Relaxed structures: I4/mcm TiSb2(101) on P63mc CdSe(10-10)

4 cells of TiSb2(101) on 4 of CdSe(10-10), with [13-1] along [2-42-3]; the film is strained by +3.3% and +0.1% in the plane and −1.3% along its normal. The learned potential PET-MAD placed the film on the substrate, for up to three pairs of terminations. DFT then relaxed up to 6 Å on each side of the interface, with the rest of the substrate held and the rest of the film rigid, and the same atoms of each slab alone.

The interface (48 Cd, 48 Sb, 48 Se and 24 Ti atoms), relaxed in r2SCAN+rVV10:
168
Lattice="8.6569 7.0487 0 -8.6569 7.0487 0 0 0 48" pbc="T T F"
Se -2.165 4.154 7.165
Se 2.163 4.154 7.165
Se -2.165 11.203 7.165
Se 2.163 11.203 7.165
Cd -6.49 6.536 8.002
Cd -2.161 6.535 8.002
Cd 2.167 6.535 8.002
Cd 6.496 6.535 8.002
Cd -4.328 3.524 8.514
Cd 0 3.524 8.514
Cd 4.329 3.524 8.514
Cd 0 10.572 8.514
Se 0.001 0.805 8.633
Se -4.327 7.853 8.633
Se 0.001 7.853 8.633
Se 4.329 7.853 8.633
Se -4.329 4.354 11.068
Se -0.001 4.354 11.068
Se 4.328 4.354 11.068
Se -0.001 11.402 11.068
Cd -4.328 7.003 11.153
Cd 0.001 7.003 11.153
Cd 4.329 7.003 11.153
Cd 0.001 14.052 11.153
Cd -2.164 3.523 12.345
Cd 2.164 3.523 12.345
Se -6.493 7.919 12.345
Se -2.164 7.919 12.345
Se 2.164 7.919 12.345
Se 6.493 7.919 12.345
Cd -2.164 10.571 12.345
Cd 2.164 10.571 12.345
Se -2.164 4.394 14.845
Se 2.164 4.394 14.845
Cd -6.493 7.047 14.845
Cd -2.164 7.047 14.845
Cd 2.164 7.047 14.845
Cd 6.493 7.047 14.845
Se -2.164 11.443 14.845
Se 2.164 11.443 14.845
Se 0 0.87 16.094
Cd 0 3.523 16.094
Se -4.329 7.919 16.094
Se 0 7.919 16.094
Se 4.329 7.919 16.094
Cd -4.329 10.571 16.094
Cd 0 10.571 16.094
Cd 4.329 10.571 16.094
Se -4.329 4.394 18.593
Se 0 4.394 18.593
Se 4.328 4.394 18.593
Cd -4.329 7.047 18.593
Cd 0 7.047 18.593
Cd 4.329 7.047 18.593
Se 0 11.443 18.593
Cd 0 14.096 18.593
Cd -2.164 3.523 19.843
Cd 2.164 3.523 19.843
Se -6.493 7.919 19.843
Se -2.164 7.919 19.843
Se 2.164 7.919 19.843
Se 6.493 7.919 19.843
Cd -2.164 10.571 19.843
Cd 2.164 10.571 19.843
Se -2.164 4.394 22.342
Se 2.164 4.394 22.342
Cd -6.493 7.047 22.342
Cd -2.164 7.047 22.342
Cd 2.164 7.047 22.342
Cd 6.493 7.047 22.342
Se -2.164 11.443 22.342
Se 2.164 11.443 22.342
Cd 0.005 3.412 23.471
Se 0.006 0.786 23.586
Cd -4.315 3.551 23.566
Se -4.339 7.902 23.606
Se 4.328 7.948 23.556
Se 0.011 7.976 23.606
Cd -4.331 10.545 23.581
Cd -0.015 10.636 23.638
Se -0.175 4.444 25.852
Se -4.326 4.473 26.036
Cd 4.525 7.001 25.995
Se 4.434 4.362 26.075
Cd -0.079 7.052 26.074
Cd -4.608 7.171 26.149
Cd 0.124 13.937 26.078
Se -0.098 11.301 26.23
Cd 2.237 10.235 26.845
Cd 2.072 4.176 27.242
Se 6.674 8.011 27.186
Se -6.706 8.454 27.191
Se -2.32 7.539 27.434
Se 2.323 7.59 27.433
Cd -2.183 3.744 27.523
Cd -2.399 10.418 27.811
Sb 6.141 6.393 29.325
Sb -0.007 4.816 29.462
Ti 1.559 2.452 29.701
Sb 2.099 10.447 29.661
Ti -2.639 6.262 29.755
Ti 3.633 7.744 29.785
Sb -4.451 8.494 29.777
Ti -0.598 11.381 29.903
Sb -3.226 2.92 30.19
Sb 3.241 4.802 30.21
Sb -7.611 6.59 30.173
Sb -0.912 8.528 30.304
Sb -0.75 1.888 31.33
Sb -5.055 5.41 31.254
Sb 1.421 7.244 31.481
Sb -2.962 10.794 31.497
Ti 1.114 4.265 32.033
Ti 3.289 9.572 32.043
Ti -1.067 13.146 32.034
Ti -3.105 7.884 32.087
Sb -1.527 5.395 32.309
Sb 4.934 7.17 32.354
Sb -5.879 8.938 32.391
Sb 0.583 10.725 32.44
Sb -3.141 3.396 33.71
Sb 3.336 5.147 33.737
Sb -7.484 6.892 33.715
Sb -0.98 8.673 33.778
Ti 0.662 6.231 34.103
Ti 7.161 8.007 34.102
Ti -3.665 9.783 34.148
Ti 2.848 11.537 34.091
Sb 0.353 3.262 34.548
Sb -3.976 6.786 34.548
Sb 2.517 8.548 34.548
Sb -1.811 12.073 34.548
Sb 2.728 2.277 35.865
Sb -1.6 5.802 35.865
Sb 4.892 7.564 35.865
Sb 0.564 11.088 35.865
Ti -1.911 2.814 36.322
Ti 4.581 4.576 36.322
Ti -6.24 6.338 36.322
Ti 0.253 8.101 36.322
Sb -0.27 0.386 36.695
Sb -4.598 3.91 36.695
Sb 1.895 5.672 36.695
Sb -2.434 9.197 36.695
Sb 0.286 3.656 37.997
Sb -4.043 7.18 37.997
Sb 2.45 8.943 37.997
Sb -1.878 12.467 37.997
Ti -2.387 4.795 38.371
Ti 4.106 6.557 38.371
Ti -6.715 8.319 38.371
Ti -0.223 10.082 38.371
Sb 3.873 3.66 39.072
Sb -0.455 7.184 39.072
Sb 6.037 8.946 39.072
Sb 1.709 12.471 39.072
Sb -0.157 0.67 40.346
Sb -4.485 4.194 40.346
Sb 2.007 5.956 40.346
Sb -2.321 9.481 40.346
Ti 1.496 2.984 40.463
Ti -2.833 6.508 40.463
Ti 3.66 8.27 40.463
Ti -0.668 11.795 40.463
Sb -1.059 4.356 40.885
Sb 5.434 6.118 40.885
Sb -5.387 7.88 40.885
Sb 1.105 9.642 40.885

The strained slab of I4/mcm TiSb2(101) alone (48 Sb and 24 Ti atoms), relaxed in r2SCAN+rVV10:
72
Lattice="8.6569 7.0487 0 -8.6569 7.0487 0 0 0 25.6" pbc="T T F"
Sb -0.106 4.79 7.085
Sb 6.387 6.552 7.084
Sb -4.434 8.312 7.083
Sb 2.058 10.076 7.086
Ti 1.6 2.63 7.524
Ti -2.73 6.154 7.524
Ti 3.763 7.916 7.524
Ti -0.565 11.441 7.524
Sb -3.248 3.162 7.71
Sb 3.245 4.924 7.71
Sb -7.576 6.687 7.711
Sb -1.085 8.449 7.71
Sb -0.783 1.955 8.911
Sb -5.112 5.48 8.912
Sb 1.381 7.242 8.911
Sb -2.947 10.767 8.912
Ti 1.136 4.327 9.638
Ti -3.192 7.851 9.638
Ti 3.301 9.613 9.639
Ti -1.028 13.137 9.638
Sb -1.529 5.458 9.994
Sb 4.964 7.22 9.993
Sb -5.857 8.983 9.993
Sb 0.635 10.745 9.994
Sb -3.142 3.417 11.313
Sb 3.351 5.179 11.313
Sb -7.47 6.942 11.313
Sb -0.978 8.704 11.313
Ti 0.675 6.289 11.694
Ti 7.168 8.051 11.694
Ti -3.653 9.813 11.694
Ti 2.839 11.576 11.694
Sb 0.357 3.296 12.134
Sb -3.971 6.82 12.134
Sb 2.522 8.582 12.134
Sb -1.807 12.107 12.134
Sb 2.733 2.311 13.452
Sb -1.596 5.835 13.452
Sb 4.897 7.598 13.452
Sb 0.569 11.122 13.452
Ti -1.907 2.848 13.909
Ti 4.586 4.61 13.909
Ti -6.235 6.372 13.909
Ti 0.258 8.134 13.909
Sb -0.265 0.42 14.281
Sb -4.593 3.944 14.281
Sb 1.899 5.706 14.281
Sb -2.429 9.231 14.281
Sb 0.291 3.69 15.583
Sb -4.038 7.214 15.583
Sb 2.455 8.976 15.583
Sb -1.874 12.501 15.583
Ti -2.382 4.829 15.958
Ti 4.111 6.591 15.958
Ti -6.71 8.353 15.958
Ti -0.218 10.116 15.958
Sb 3.878 3.693 16.658
Sb -0.451 7.218 16.658
Sb 6.042 8.98 16.658
Sb 1.714 12.504 16.658
Sb -0.152 0.704 17.932
Sb -4.481 4.228 17.932
Sb 2.012 5.99 17.932
Sb -2.316 9.514 17.932
Ti 1.501 3.018 18.049
Ti -2.828 6.542 18.049
Ti 3.665 8.304 18.049
Ti -0.664 11.829 18.049
Sb -1.054 4.39 18.471
Sb 5.438 6.152 18.471
Sb -5.383 7.914 18.471
Sb 1.11 9.676 18.471
